Relaxed structures from a DFT study of these cases:
- atomic F on the W(110) surface; 1.8 F atoms/nm²
- subsurface interstitial F under the W(110) surface; 1.8 F atoms/nm²
- inward diffusion of F at the W(110) surface; 1.8 F atoms/nm²
- outward diffusion of F at the W(110) surface; 1.8 F atoms/nm²
- the transition state for diffusion of F into the W(110) surface; 1.8 F atoms/nm²

They can include metastable forms, forms that only their symmetry keeps from distorting, and reference structures, such as a clean host or a free molecule. Many lattices were held, and may come from another functional. Learned potentials proposed many of the starting structures, and made any amorphous part.

A slab (1 F and 48 W atoms), relaxed in rev-vdW-DF2 with the first 16 atoms held:
49
Lattice="7.7703 0 0 -2.5901 7.3259 0 0 0 24.7" pbc="T T F"
W 0 0 5.5
W 2.59 0.916 5.5
W 5.18 1.831 5.5
W 0 2.747 5.5
W 2.59 3.663 5.5
W 5.18 4.579 5.5
W 0 5.494 5.5
W 2.59 6.41 5.5
W 3.885 0 7.743
W 6.475 0.916 7.743
W 1.295 1.831 7.743
W 3.885 2.747 7.743
W -1.295 3.663 7.743
W 1.295 4.579 7.743
W 3.885 5.494 7.743
W -1.295 6.41 7.743
W 0 0 9.99
W 2.59 0.915 9.99
W 5.179 1.832 9.987
W 0 2.747 9.992
W 2.591 3.662 9.987
W 5.18 4.579 9.99
W 0 5.494 9.99
W 2.59 6.41 9.992
W 3.885 0 12.226
W 6.476 0.915 12.228
W 1.296 1.831 12.226
W 3.885 2.747 12.234
W 6.475 3.663 12.226
W 1.294 4.579 12.228
W 3.885 5.494 12.226
W -1.295 6.41 12.226
W 7.768 0.001 14.472
W 2.572 0.89 14.493
W 5.177 1.833 14.472
W 0 2.747 14.478
W 2.593 3.661 14.472
W 5.198 4.604 14.493
W 0.002 5.492 14.472
W 2.59 6.41 14.478
W 6.467 0.921 16.632
W 1.284 1.835 16.623
W 3.885 2.746 16.633
W -1.285 3.658 16.623
W 1.302 4.572 16.632
W 3.877 5.503 16.623
W 1.302 7.316 16.623
W -1.295 6.409 16.896
F -1.295 6.408 18.808

A slab (1 F and 48 W atoms), relaxed in rev-vdW-DF2 with the first 16 atoms held:
49
Lattice="7.7703 0 0 -2.5901 7.3259 0 0 0 24.7" pbc="T T F"
W 0 0 5.5
W 2.59 0.916 5.5
W 5.18 1.831 5.5
W 0 2.747 5.5
W 2.59 3.663 5.5
W 5.18 4.579 5.5
W 0 5.494 5.5
W 2.59 6.41 5.5
W 3.885 0 7.743
W 6.475 0.916 7.743
W 1.295 1.831 7.743
W 3.885 2.747 7.743
W -1.295 3.663 7.743
W 1.295 4.579 7.743
W 3.885 5.494 7.743
W -1.295 6.41 7.743
W 0 0 9.989
W 2.591 0.917 9.988
W 5.179 1.83 9.988
W 0 2.747 9.989
W 2.589 3.662 9.99
W 5.181 4.578 9.989
W 0 5.495 9.989
W 2.591 6.411 9.99
W 3.885 0 12.231
W 6.474 0.916 12.227
W 1.296 1.83 12.227
W 3.884 2.747 12.231
W 6.473 3.663 12.226
W 1.295 4.579 12.226
W 3.885 5.494 12.226
W -1.293 6.409 12.226
W 2.598 0.92 14.492
W 5.172 1.826 14.492
W 0.002 2.753 14.47
W 2.593 3.67 14.481
W 5.174 4.57 14.478
W 0.005 5.502 14.478
W 2.587 6.402 14.481
W 5.177 7.32 14.47
W 6.515 0.905 16.608
W 1.255 1.842 16.608
W 6.472 3.658 16.635
W 1.293 4.597 16.642
W 3.886 5.475 16.641
W -1.292 6.414 16.635
W 3.911 2.764 16.703
W 1.268 7.308 16.703
F 3.886 1.373 18.35

A slab (1 F and 48 W atoms), relaxed in rev-vdW-DF2 with the first 16 atoms held:
49
Lattice="7.7703 0 0 -2.5901 7.3259 0 0 0 24.7" pbc="T T F"
W 0 0 5.5
W 2.59 0.916 5.5
W 5.18 1.831 5.5
W 0 2.747 5.5
W 2.59 3.663 5.5
W 5.18 4.579 5.5
W 0 5.494 5.5
W 2.59 6.41 5.5
W 3.885 0 7.743
W 6.475 0.916 7.743
W 1.295 1.831 7.743
W 3.885 2.747 7.743
W -1.295 3.663 7.743
W 1.295 4.579 7.743
W 3.885 5.494 7.743
W -1.295 6.41 7.743
W 0.001 0 9.987
W 2.59 0.916 9.99
W 5.181 1.832 9.988
W 0 2.748 9.99
W 2.59 3.664 9.987
W 5.181 4.579 9.99
W 0.002 5.497 9.988
W 2.59 6.41 9.99
W 3.885 0 12.231
W 6.475 0.915 12.227
W 1.296 1.833 12.224
W 3.885 2.747 12.227
W -1.294 3.665 12.227
W 1.295 4.581 12.231
W 3.887 5.496 12.224
W -1.293 6.411 12.231
W 2.59 0.911 14.488
W 5.182 1.834 14.467
W 0.002 2.745 14.476
W 2.587 3.658 14.476
W 5.178 4.58 14.476
W 0 5.494 14.498
W 2.586 6.409 14.488
W 5.176 7.321 14.476
W 6.468 0.898 16.647
W 1.28 1.854 16.634
W 3.871 2.734 16.647
W 6.444 3.617 16.633
W 3.913 5.488 16.634
W 3.919 0.048 16.656
W 1.296 4.536 16.664
W -1.334 6.396 16.666
F 0.465 6.168 18.188

A slab (1 F and 48 W atoms), relaxed in rev-vdW-DF2 with the first 16 atoms held:
49
Lattice="7.7703 0 0 -2.5901 7.3259 0 0 0 24.7" pbc="T T F"
W 0 0 5.5
W 2.59 0.916 5.5
W 5.18 1.831 5.5
W 0 2.747 5.5
W 2.59 3.663 5.5
W 5.18 4.579 5.5
W 0 5.494 5.5
W 2.59 6.41 5.5
W 3.885 0 7.743
W 6.475 0.916 7.743
W 1.295 1.831 7.743
W 3.885 2.747 7.743
W -1.295 3.663 7.743
W 1.295 4.579 7.743
W 3.885 5.494 7.743
W -1.295 6.41 7.743
W 2.592 0.914 10.002
W 5.173 1.829 9.994
W 0.008 2.749 9.994
W 2.588 3.665 10.002
W 5.171 4.586 9.98
W 0.014 5.517 9.979
W 2.576 6.388 9.979
W -2.581 7.318 9.98
W 6.459 0.759 12.109
W -1.28 3.819 12.109
W 3.88 0.001 12.273
W 1.325 1.833 12.263
W 3.855 2.745 12.264
W 1.3 4.578 12.273
W 3.874 5.473 12.26
W -1.284 6.431 12.26
F 6.476 2.289 13.48
W 0.006 5.503 14.547
W 2.584 6.401 14.547
W 2.555 0.885 14.576
W 2.625 3.693 14.576
W 5.171 4.606 14.566
W -2.581 7.297 14.566
W 4.961 1.781 14.753
W 0.22 2.797 14.754
W 6.484 0.891 16.725
W 6.466 3.687 16.724
W 3.868 5.491 16.734
W -1.278 6.413 16.734
W 1.313 1.827 16.824
W 3.867 2.75 16.823
W 1.304 4.614 16.797
W 1.285 7.29 16.797

A slab (1 F and 48 W atoms), relaxed in rev-vdW-DF2 with the first 16 atoms held:
49
Lattice="7.7703 0 0 -2.5901 7.3259 0 0 0 24.7" pbc="T T F"
W 0 0 5.5
W 2.59 0.916 5.5
W 5.18 1.831 5.5
W 0 2.747 5.5
W 2.59 3.663 5.5
W 5.18 4.579 5.5
W 0 5.494 5.5
W 2.59 6.41 5.5
W 3.885 0 7.743
W 6.475 0.916 7.743
W 1.295 1.831 7.743
W 3.885 2.747 7.743
W -1.295 3.663 7.743
W 1.295 4.579 7.743
W 3.885 5.494 7.743
W -1.295 6.41 7.743
W 2.598 0.917 9.994
W 5.191 1.847 9.976
W 0.006 2.753 9.995
W 2.569 3.682 9.982
W 5.184 4.586 9.995
W -0.016 5.472 9.984
W 2.588 6.418 9.995
W -2.565 7.312 9.982
W 6.69 0.858 12.181
W 3.759 2.93 12.182
W 1.18 7.163 12.193
W 1.326 1.816 12.276
W -1.285 3.678 12.269
W 1.256 4.564 12.272
W 3.86 5.518 12.276
W -1.296 6.368 12.272
F 4.876 1.401 12.936
W 2.556 0.885 14.607
W -0.006 2.735 14.556
W 2.584 3.634 14.577
W 5.17 4.569 14.556
W -0.017 5.471 14.581
W 2.573 6.368 14.607
W 5.155 7.311 14.577
W 5.199 1.859 14.907
W 1.275 1.808 16.732
W 3.869 5.468 16.733
W -1.281 3.683 16.788
W 1.278 4.552 16.755
W -1.315 6.386 16.756
W 1.265 7.283 16.788
W 6.487 0.882 16.858
W 3.849 2.748 16.857

A slab (1 F and 48 W atoms), relaxed in rev-vdW-DF2 with the first 16 atoms held:
49
Lattice="7.7703 0 0 -2.5901 7.3259 0 0 0 24.7" pbc="T T F"
W 0 0 5.5
W 2.59 0.916 5.5
W 5.18 1.831 5.5
W 0 2.747 5.5
W 2.59 3.663 5.5
W 5.18 4.579 5.5
W 0 5.494 5.5
W 2.59 6.41 5.5
W 3.885 0 7.743
W 6.475 0.916 7.743
W 1.295 1.831 7.743
W 3.885 2.747 7.743
W -1.295 3.663 7.743
W 1.295 4.579 7.743
W 3.885 5.494 7.743
W -1.295 6.41 7.743
W 2.601 0.905 9.967
W 5.182 1.832 10.006
W -0.013 2.754 9.967
W 2.599 3.675 9.989
W 5.183 4.584 10.006
W 0 5.496 10.006
W 2.594 6.414 10.006
W 5.163 7.302 9.972
W 1.241 1.755 12.009
W 3.918 2.771 12.236
W 1.307 4.617 12.237
W 3.889 0.008 12.27
W 6.469 0.914 12.274
W -1.288 3.669 12.27
W 3.895 5.508 12.259
W -1.295 6.403 12.274
F 1.625 2.297 13.915
W 5.136 1.833 14.563
W 2.717 3.842 14.643
W 5.188 4.618 14.568
W 0.017 5.453 14.564
W 2.625 6.431 14.568
W 5.169 7.31 14.578
W 2.699 0.719 14.67
W -0.221 2.784 14.67
W 3.864 2.731 16.748
W 1.288 4.553 16.748
W 6.47 0.888 16.781
W 1.247 1.763 16.825
W 6.446 3.651 16.804
W 3.9 5.515 16.785
W -1.318 6.395 16.781
W 1.294 7.294 16.804

A slab (1 F and 48 W atoms), relaxed in rev-vdW-DF2 with the first 16 atoms held:
49
Lattice="7.7703 0 0 -2.5901 7.3259 0 0 0 24.7" pbc="T T F"
W 0 0 5.5
W 2.59 0.916 5.5
W 5.18 1.831 5.5
W 0 2.747 5.5
W 2.59 3.663 5.5
W 5.18 4.579 5.5
W 0 5.494 5.5
W 2.59 6.41 5.5
W 3.885 0 7.743
W 6.475 0.916 7.743
W 1.295 1.831 7.743
W 3.885 2.747 7.743
W -1.295 3.663 7.743
W 1.295 4.579 7.743
W 3.885 5.494 7.743
W -1.295 6.41 7.743
W 2.59 0.917 9.99
W 5.179 1.831 9.992
W -0.002 2.745 9.993
W 2.593 3.666 9.993
W 5.182 4.579 9.992
W 0 5.493 9.99
W 2.591 6.414 9.988
W 5.18 7.323 9.988
W 6.478 0.92 12.234
W 1.297 1.83 12.223
W 3.882 2.743 12.229
W -1.292 3.667 12.229
W 1.294 4.58 12.223
W 3.883 5.49 12.234
W -1.29 6.418 12.227
W 1.289 7.318 12.227
W 5.158 1.76 14.427
W 5.202 4.65 14.428
W 0.017 0.011 14.474
W 2.581 0.924 14.507
W 0.003 2.761 14.503
W 2.587 3.649 14.503
W 0.009 5.486 14.506
W 2.574 6.399 14.474
F 5.18 3.204 16.06
W 3.839 0.071 16.693
W 6.382 0.787 16.665
W 1.099 1.736 16.736
W 1.491 4.673 16.735
W 3.978 5.623 16.665
W -1.25 6.339 16.693
W 3.329 2.739 16.969
W -0.739 3.672 16.967
